Relaxed structures: amorphous Ge23Sb15Te53S9

A learned potential made each cell by melting and quenching, and DFT then relaxed it at 0 K.

A cell of the glass, with its volume free (Ge22S9Sb14Te51), relaxed in r2SCAN+rVV10:
96
Lattice="14.6047 0 0 0 14.6047 0 0 0 14.6047" pbc="T T T"
Te 2.136 2.004 0.043
Te 0.965 6.17 0.041
Te 14.49 13.855 0.069
Ge 7.658 13.975 0.279
Ge 2.594 8.247 0.388
Te 5.128 13.431 0.428
Te 12.942 3.168 0.547
Sb 13.688 10.916 0.494
Te 7.435 9.629 0.565
Ge 6.055 7.408 0.77
Te 11.022 11.935 0.807
Sb 12.032 0.361 0.927
Te 12.877 8.051 1.01
Te 6.261 3.388 1.273
Sb 3.92 0.984 2.02
Te 3.883 4.767 2.513
Te 9.45 6.023 2.497
Sb 9.7 8.909 2.574
S 2.352 13.727 2.567
Te 9.811 2.668 2.819
Te 3.402 9.018 2.816
Sb 6.295 11.365 2.802
Te 8.35 13.385 2.754
Sb 5.365 7.005 3.329
Ge 13.751 8.532 3.432
Te 13.542 4.939 3.603
Te 14.243 11.145 3.6
Sb 11.459 12.006 3.677
Ge 7.316 2.259 3.896
Te 12.687 14.558 3.984
Ge 11.207 5.904 4.409
Te 7.857 9.663 4.611
Te 0.687 6.736 4.763
Ge 10.858 1.717 5.01
S 7.041 4.318 5.019
Te 11.579 8.419 5.021
Sb 2.676 13.699 5.008
Te 3.406 1.839 5.155
Te 5.432 12.918 5.337
Ge 0.696 2.525 5.622
Te 8.529 0.936 6.14
Sb 4.851 9.955 6.199
Ge 12.402 3.173 6.446
S 10.744 4.868 6.373
S 4.198 7.313 6.553
Te 10.174 12.412 6.687
Te 2.25 10.755 6.929
Te 1.698 4.665 7.036
Sb 8.158 3.808 7.112
Te 8.093 6.934 7.464
Te 0.861 0.612 7.563
Ge 0.798 8.369 7.762
Ge 5.562 6.378 7.971
Sb 10.681 9.994 8.106
Te 13.571 10.35 8.084
Te 5.34 3.733 8.26
Te 14.058 5.642 8.334
Te 4.589 13.889 8.317
Te 11.263 2.106 8.631
Te 6.433 10.336 8.602
Ge 7.229 12.986 8.7
Ge 13.423 0.816 9.108
Ge 10.243 13.451 9.25
Ge 3.786 11.37 9.448
S 12.668 13.339 9.52
S 11.122 7.378 9.743
Ge 8.972 6.732 9.993
S 10.078 11.237 10.129
Te 5.218 7.13 10.407
Te 2.049 8.479 10.394
Te 1.363 12.582 10.467
Te 3.737 0.792 10.581
Te 8.729 4.252 10.784
Sb 5.869 4.375 11.068
Sb 0.221 6.062 11.137
Te 2.242 4.12 11.178
Ge 6.715 13.25 11.235
Te 12.084 4.595 11.341
Te 0.081 1.279 11.497
Te 7.859 8.321 11.746
Ge 0.845 10.362 11.73
S 4.851 11.973 11.747
Ge 12.098 7.568 11.852
Te 6.203 1.231 12.037
Ge 13.279 13.528 11.966
Te 12.849 10.529 12.184
Ge 3.114 13.462 12.437
Te 11.004 0.397 12.586
Ge 12.632 2.505 12.721
Te 8.54 12.411 12.948
Te 10.114 8.205 13.429
S 4.405 7.621 13.835
Sb 3.257 4.536 13.949
Te 2.153 10.672 14.043
Te 7.261 5.45 14.082
Te 8.343 1.814 14.229

A cell of the glass, with its volume free (Ge24S9Sb16Te55), relaxed in r2SCAN+rVV10:
104
Lattice="15.1058 0 0 0 15.1058 0 0 0 15.1058" pbc="T T T"
Te 13.585 0.556 0.596
Te 6.774 11.656 0.637
Te 3.459 3.109 0.805
Sb 11.131 1.981 1.05
Te 10.971 7.13 1.092
Te 4.992 7.845 1.131
Te 12.395 10.631 1.773
Sb 8.476 6.19 2.184
Ge 1.145 9.231 2.54
Sb 4.787 10.859 2.484
Te 3.877 13.611 2.567
Te 6.332 1.886 2.67
Te 2.789 7.116 2.733
Sb 7.95 14.509 2.737
Te 9.311 11.641 3.246
Te 15.041 13.693 3.265
Te 10.564 0.473 3.443
Te 14.667 7.166 3.401
Te 9.848 4.405 3.906
Te 5.448 5.012 3.94
Te 1.789 2.147 3.973
Sb 13.857 11.216 4.122
Te 8.042 8.359 4.292
Ge 2.135 12.886 4.384
Sb 6.81 11.187 4.638
Ge 4.463 0.508 4.676
Te 12.5 8.247 4.77
Te 13.106 2.597 4.918
Te 2.15 10.351 4.908
Sb 7.259 3.183 5.176
Te 6.764 14.084 5.349
Ge 6.309 6.892 5.633
Sb 0.313 0.739 5.916
Te 12.258 12.948 5.892
Ge 9.586 12.074 6.045
Sb 3.05 3.872 6.091
Ge 10.092 6.101 6.09
Te 2.759 14.149 6.575
Te 9.382 0.794 6.807
Ge 14.365 4.461 6.841
Te 0.934 6.879 6.758
S 10.353 10.013 6.899
Te 4.652 10.944 6.879
Te 5.045 2.112 6.996
Ge 11.523 2.263 6.96
Ge 13.755 8.196 7.086
Te 7.707 5.493 7.326
Te 4.711 8.156 7.385
S 14.658 10.184 7.603
S 10.824 4.315 7.684
Te 1.093 2.785 7.945
Sb 8.416 9.252 8.257
Sb 12.787 11.564 8.394
Te 6.996 11.706 8.383
S 12.829 1.741 8.723
Te 4.002 5.319 8.798
Ge 12.806 4.909 8.923
Te 12.136 7.489 8.987
Te 14.716 13.567 9.121
Ge 12.142 14.683 9.203
Ge 1.898 6.78 9.264
Ge 9.302 0.455 9.51
Te 6.712 15.096 9.904
Te 6.806 3.9 10.453
Te 2.341 9.078 10.486
Te 9.507 12.553 10.618
Te 9.439 9.756 10.843
Te 2.986 14.515 10.797
Te 0.245 5.602 10.951
Te 9.27 2.742 11.136
Ge 11.456 4.417 11.114
S 6.044 7.725 11.085
Ge 1.1 12.644 11.33
Sb 14.773 8.409 11.512
S 3.542 2.984 11.577
Te 5.545 11.664 11.675
Te 11.909 0.219 11.874
S 0.11 1.919 11.927
Te 10.525 6.748 12.018
Ge 7.42 13.708 12.102
Ge 2.24 1.273 12.439
Sb 3.131 5.402 12.491
Sb 7.357 6.182 12.579
Ge 11.28 12.841 12.645
Ge 5.711 2.917 12.821
Ge 5.856 9.203 12.762
Te 12.659 10.671 12.802
Ge 14.183 0.36 13.165
S 0.219 13.585 13.311
Te 12.578 3.884 13.482
S 5.298 5.102 13.796
Sb 3.476 8.598 13.935
Ge 4.872 12.422 14.128
Ge 10.598 5.396 14.302
Te 14.801 8.182 14.296
Te 7.812 8.554 14.343
Te 5.176 15.037 14.272
Te 2.598 11.229 14.634
Te 9.185 0.498 14.664
Te 1.525 4.629 14.67
Te 8.496 3.976 14.88
Sb 2.514 0.58 15.033
Ge 14.367 10.882 14.973
Te 10.255 13.072 14.997

A cell of the glass, with its volume free (Ge22S9Sb14Te51), relaxed in r2SCAN+rVV10:
96
Lattice="14.6267 0 0 0 14.6267 0 0 0 14.6267" pbc="T T T"
Ge 2.756 2.034 0.019
Te 5.295 12.372 0.023
Te 13.225 11.914 0.236
Te 6.866 4.068 0.649
Te 9.321 7.012 0.731
Sb 0.749 10 0.958
Ge 13.975 3.38 1.086
Te 3.321 4.456 1.426
Te 8.331 13.763 1.627
Sb 11.379 3.825 1.771
Te 0.192 0.996 1.914
Te 3.63 8.796 1.917
Te 4.439 0.7 1.995
Te 0.729 5.336 2.231
S 8.344 10.101 2.182
Ge 4.123 11.34 2.171
Te 1.74 12.361 2.245
Te 12.232 6.486 2.466
Te 10.764 14.499 2.762
Ge 6.799 0.495 3.481
S 7.972 2.519 3.521
Sb 8.915 8.111 3.507
Te 13.941 9.159 3.502
Te 3.602 2.673 3.741
Te 6.556 6.559 3.799
Ge 8.193 11.776 3.79
S 12.59 3.217 3.873
Te 12.391 11.354 4.058
Te 5.474 11.895 4.323
Ge 0.312 0.752 4.535
Ge 9.598 1.396 4.58
Sb 4.6 8.43 4.655
Te 2.915 6.213 5.181
Sb 12.062 7.289 5.331
Te 2.289 13.832 5.264
S 12.992 14.599 5.454
Ge 11.217 3.052 5.611
Te 1.556 10.166 5.765
S 0.5 2.575 5.859
Te 8.978 9.915 5.892
Ge 5.923 1.464 5.972
Te 8.161 14.286 5.951
S 14.043 6.208 6.317
Te 10.248 5.316 6.399
Ge 1.167 7.628 6.502
Ge 13.125 1.868 6.724
Sb 13.425 11.661 6.818
Te 7.179 3.381 7.42
Te 5.902 7.345 7.558
S 12.905 9.451 7.774
Sb 1.916 0.332 7.906
Ge 7.503 9.398 7.965
Te 10.769 12.408 8.023
Te 4.806 0.302 8.21
Ge 9.233 1.518 8.305
Te 6.58 11.813 8.288
Sb 2.91 10.48 8.353
Te 3.709 4.25 8.505
Te 1.589 8.055 9.094
Te 13.547 1.13 9.166
Te 9.546 8.398 9.286
Te 1.123 12.512 9.308
Ge 11.117 0.009 9.495
Ge 5.665 2.624 9.615
Ge 11.653 10.295 9.59
Te 1.511 3.184 9.794
Sb 4.47 6.728 9.996
Te 9.733 3.573 10.079
Te 13.139 5.573 10.087
Te 7.894 0.174 10.303
S 4.267 13.006 11.034
Te 6.875 5.439 11.08
Sb 6.467 11.93 11.134
Sb 12.229 3.164 11.515
Ge 11.177 6.814 11.477
Te 5.598 9.253 11.457
Ge 0.807 5.328 11.917
Te 11.882 13.69 11.919
Ge 8.586 2.032 12.019
Sb 8.344 8.311 12.015
Te 4.235 2.245 12.387
Ge 14.621 12.209 12.373
Te 12.932 8.661 12.457
Te 1.996 10.191 12.653
Te 9.432 10.855 12.876
Ge 3.248 12.44 12.956
S 1.543 13.856 13.137
Te 0.327 2.915 13.278
Te 10.855 4.871 13.336
Te 10.695 1.107 13.436
Te 3.321 6.217 13.445
Ge 5.88 5.72 13.504
Sb 6.532 1.679 13.873
Te 14.466 6.993 14.16
Te 6.826 7.963 14.6
Sb 11.275 9.67 14.625

A cell of the glass, with its volume free (Ge24S9Sb16Te55), relaxed in r2SCAN+rVV10:
104
Lattice="15.0746 0 0 0 15.0746 0 0 0 15.0746" pbc="T T T"
Te 11.279 6.35 0.002
Ge 1.822 4.835 0.164
Te 2.973 7.172 0.325
Sb 6.27 4.967 0.433
Te 12.419 2.313 0.534
S 1.337 0.37 1.036
S 10.198 14.1 1.046
Te 8.303 3.055 1.091
Te 9.645 10.053 1.193
Ge 3.113 1.636 1.59
S 7.469 6.877 1.555
Te 13.446 11.891 1.728
Te 5.306 0.255 1.934
S 0.871 4.211 2.011
Ge 10.901 12.23 2.102
Sb 6.691 9.775 2.167
Sb 9.799 5.705 2.51
Te 4.884 4.395 2.932
S 14.93 7.465 3.037
Te 6.69 12.457 3.129
Te 1.837 12.387 3.184
Ge 1.055 14.96 3.217
Ge 1.706 6.023 3.338
Ge 9.982 8.389 3.269
Te 3.974 9.3 3.326
Sb 7.216 2.727 3.796
Te 12.327 4.653 3.821
Ge 6.301 6.617 3.843
Te 13.652 0.241 3.851
Ge 4.307 11.799 4.024
Te 2.698 1.655 4.208
Te 10.704 12.927 4.604
Te 11.964 9.208 4.686
Te 9.994 1.543 4.811
Te 8.049 8.976 5.033
Te 8.178 5.073 5.128
Sb 13.855 6.736 5.058
Te 0.764 4.711 5.574
S 4.473 6.386 5.861
Ge 11.113 3.828 6.202
S 4.347 12.155 6.191
Te 13.721 11.763 6.33
Te 1.462 8.753 6.38
Sb 1.674 11.896 6.395
Sb 8.613 11.952 6.409
Te 6.156 1.093 6.631
Sb 4.337 8.765 6.612
Sb 13.5 14.761 6.703
Ge 10.218 8.245 6.763
Ge 8.737 1.101 7.055
Te 1.246 14.939 7.066
Te 13.331 2.677 7.586
Te 11.902 6.213 7.77
Ge 4.461 5.525 7.931
Te 2.967 3.39 7.993
Te 10.521 10.576 8.169
Te 9.645 14.036 8.182
S 6.423 4.585 8.519
Te 8.175 7.318 8.607
Ge 5.395 2.596 8.691
Te 6.403 10.787 8.665
Te 9.224 2.979 8.827
Ge 14.145 11.403 8.91
Ge 1.157 8.356 9.099
Te 13.461 8.861 9.121
Te 4.191 7.689 9.321
Te 1.752 11.4 9.317
Te 4.283 14.09 9.258
Te 0.131 5.706 9.505
Sb 11.642 1.668 9.655
Ge 1.123 14.117 9.68
Ge 10.154 5.853 9.883
Te 13.453 13.741 9.944
Sb 8.542 9.605 10.216
Sb 5.146 11.989 10.971
Te 1.34 1.555 11.174
Te 5.963 2.053 11.231
Ge 1.588 4.243 11.228
Ge 3.819 0.587 11.295
Te 12.375 3.771 11.382
Te 11.136 7.932 11.473
Te 7.739 12.865 11.644
Te 3.901 5.37 11.915
Ge 14.862 7.196 12.092
S 2.936 9.434 12.314
Te 7.9 5.215 12.384
Te 9.708 0.643 12.676
Ge 2.292 7.312 12.817
Te 6.99 7.977 13.019
Te 11.287 11.704 13.032
Te 0.41 12.406 13.08
Ge 9.517 7.031 13.291
Te 15.003 4.741 13.391
Te 3.817 14.099 13.391
Sb 10.63 3.227 13.6
Ge 11.247 14.135 14.09
Sb 6.233 0.118 14.346
Te 13.561 0.217 14.289
Ge 13.524 11.174 14.283
Sb 1.957 10.379 14.387
Te 3.603 3.061 14.488
Te 5.746 10.531 14.509
Sb 7.645 12.619 14.472
Te 14.609 8.79 14.646

A cell of the glass, with its volume free (Ge22S9Sb14Te51), relaxed in r2SCAN+rVV10:
96
Lattice="14.5975 0 0 0 14.5975 0 0 0 14.5975" pbc="T T T"
Te 5.101 13.439 0.134
Te 4.732 3.513 0.284
Ge 4.059 8.424 0.517
Te 12.933 8.653 0.771
S 1.857 8.903 1.031
Te 12.16 1.171 1.133
Sb 10.821 4.937 1.117
Te 1.285 14.402 1.114
Sb 5.872 1.148 1.587
Te 0.549 5.118 1.59
Te 9.341 9.395 1.777
Ge 9.713 0.761 1.922
Te 8.202 4.404 2.158
Te 4.511 5.876 2.421
Ge 7.137 6.922 2.388
Te 5.325 9.902 2.427
Ge 4.33 12.274 2.369
Ge 13.679 6.965 2.621
Sb 11.632 11.681 2.561
Te 2.558 1.821 2.651
Te 1.723 12.226 2.786
Te 9.006 12.936 2.909
Te 11.522 5.895 3.74
S 9.362 1.782 3.909
Te 13.224 13.691 3.897
S 0.133 8.102 4.212
Te 4.852 3.741 4.294
Te 5.418 13.629 4.308
Sb 9.481 8.6 4.491
Sb 13.569 3.092 4.594
Te 3.997 7.737 4.712
Te 1.222 1.395 5.027
Te 11.635 10.495 5.106
Ge 9.636 14.422 5.099
Te 7.642 10.612 5.276
Ge 13.342 7.256 5.873
Sb 2.988 13.422 5.947
Te 0.561 5.081 5.967
Ge 0.389 10.617 5.975
Te 7.313 6.406 6.074
Te 3.215 10.671 6.442
Sb 11.97 13.659 6.391
Sb 4.607 5.511 6.459
Te 7.543 14.246 6.742
Sb 5.958 8.951 6.782
Te 12.338 1.9 6.876
Te 8.829 3.505 7.355
Te 4.236 2.333 7.45
Te 0.257 12.795 7.608
Te 14.498 8.671 7.926
Te 9.297 7.42 8.372
Te 4.218 14.27 8.363
Ge 0.224 4.325 8.493
Ge 8.47 1.253 8.581
Ge 12.051 10.015 8.685
Te 12.389 5.28 8.764
Te 0.511 1.748 8.94
S 9.097 11.166 8.999
Ge 6.831 10.482 9.255
Ge 8.471 5.111 9.367
Te 3.477 9.136 9.42
Ge 5.356 2.848 9.745
Ge 0.858 11.063 9.739
Te 10.434 0.084 9.927
Te 5.942 5.376 10.06
Te 1.93 5.388 10.246
S 7.059 1.493 10.303
S 13.017 11.465 10.329
Te 10.989 8.319 10.618
Ge 13.376 6.95 10.697
Ge 9.018 12.555 10.728
Ge 1.952 2.802 10.923
Te 6.398 12.544 11.136
Sb 11.999 3.324 11.17
Te 7.139 8.652 11.27
Te 2.129 12.999 11.303
S 4.03 2.082 11.4
Te 9.419 4.371 11.65
Ge 4.46 8.424 11.649
Sb 14.085 14.37 11.829
S 0.73 9.487 12.174
Ge 12.989 10.224 12.361
Te 12.984 5.298 12.887
Te 11.372 1 13.049
Te 3.545 6.233 12.962
Te 9.817 11.683 13.004
Te 0.666 2.043 13.13
Ge 7.171 10.767 13.186
S 4.239 9.992 13.278
Sb 1.786 11.24 13.615
Te 13.649 12.473 13.968
Ge 7.291 4.244 14.148
Sb 0.835 7.251 14.086
Te 7.221 7.06 14.302
Sb 10.252 7.491 14.393
Te 8.176 1.246 14.455

A cell of the glass, with its volume free (Ge24S9Sb16Te55), relaxed in r2SCAN+rVV10:
104
Lattice="15.0624 0 0 0 15.0624 0 0 0 15.0624" pbc="T T T"
Ge 8.812 4.11 0.096
Te 5.699 4.229 0.295
Te 9.841 13.396 0.253
Sb 14.28 3.136 0.636
Ge 11.892 6.104 0.818
Te 1.91 7.186 0.767
Ge 0.084 13.002 0.985
Ge 4.658 11.132 1.107
Sb 11.122 0.774 1.349
Te 8.761 6.492 1.31
Sb 11.475 10.922 1.487
Te 5.501 13.537 1.483
Te 14.509 5.725 1.829
Te 5.92 1.996 1.96
Te 6.095 9.142 1.994
Te 2.19 10.869 2.261
Te 9.21 3.172 2.609
Te 12.409 8.33 2.614
S 12.959 2.585 2.729
Te 2.166 3.482 2.706
Ge 11.54 4.425 2.801
S 12.863 12.175 3.145
Te 2.298 14.968 3.576
Te 5.532 5.783 3.876
Te 9.193 10.967 3.885
Te 8.058 14.482 3.911
Te 10.73 0.107 4.205
Sb 4.628 3.134 4.161
Sb 4.314 8.969 4.163
Ge 2.394 12.474 4.395
Ge 10.672 8.844 4.474
Sb 14.598 9.865 4.481
Te 4.868 11.748 5.147
Sb 11.352 12.407 5.125
Te 9.444 6.681 5.209
Te 11.74 5.224 5.328
Te 1.017 7.646 5.557
Te 7.812 3.154 5.749
Ge 1.288 0.672 5.869
Te 1.365 3.277 6.097
Te 6.46 8.556 6.152
Te 12.409 9.576 6.333
Te 0.645 11.903 6.277
Sb 6.975 0.476 6.429
Te 13.922 14.835 6.452
S 12.938 2.051 6.652
Sb 4.904 6.217 6.76
S 2.625 14.835 7.422
Ge 5.419 10.625 7.586
Ge 14.544 3.092 7.866
Te 7.035 4.703 7.918
Ge 1.282 8.402 8.032
Te 9.535 11.063 7.996
Te 9.35 15.052 7.952
Ge 7.278 12.499 8.25
Ge 8.532 8.61 8.472
Sb 10.379 2.594 8.654
Te 13.967 5.473 8.682
Ge 3.437 9.511 8.689
Sb 4.1 3.015 8.969
Ge 2.208 1.177 9.193
Te 1.763 6.055 9.214
Te 10.604 6.989 9.185
Te 5.744 0.758 9.331
Ge 12.634 11.48 9.286
S 0.072 1.775 9.577
Te 14.35 9.217 9.592
Te 4.561 7.363 9.663
Te 12.133 0.752 9.945
Te 2.983 11.568 10.173
S 7.551 9.017 10.586
Sb 8.489 5.981 10.715
Te 7.163 12.667 10.996
Te 14.183 13.094 10.982
S 2.43 14.882 10.97
Ge 8.216 0.275 11.059
Te 9.318 3.266 11.184
Te 11.375 10.443 11.516
Ge 8.739 10.602 11.622
Te 4.472 3.486 11.734
Sb 12.892 5.103 11.898
Sb 0.796 10.98 11.9
Te 10.721 0.016 12.212
S 2.332 7.903 12.232
Sb 4.731 0.717 12.323
Te 0.478 4.31 12.631
Ge 0.906 0.449 12.748
S 9.667 6.554 12.802
Te 13.415 7.629 13.095
Ge 12.277 12.802 13.119
Te 5.807 6.68 13.168
Ge 0.8 6.813 13.466
Te 4.43 10.695 13.636
Te 7.365 0.903 13.685
Te 1.748 13.113 13.809
Ge 3.744 8.199 14.023
Ge 8.127 7.557 14.089
Te 8.554 10.135 14.224
Te 11.743 3.595 14.291
Ge 7.208 13.321 14.401
Te 2.913 1.099 14.685
Te 13.864 10.868 14.875
Sb 2.868 3.899 15.041
Te 13.515 14.98 15.007
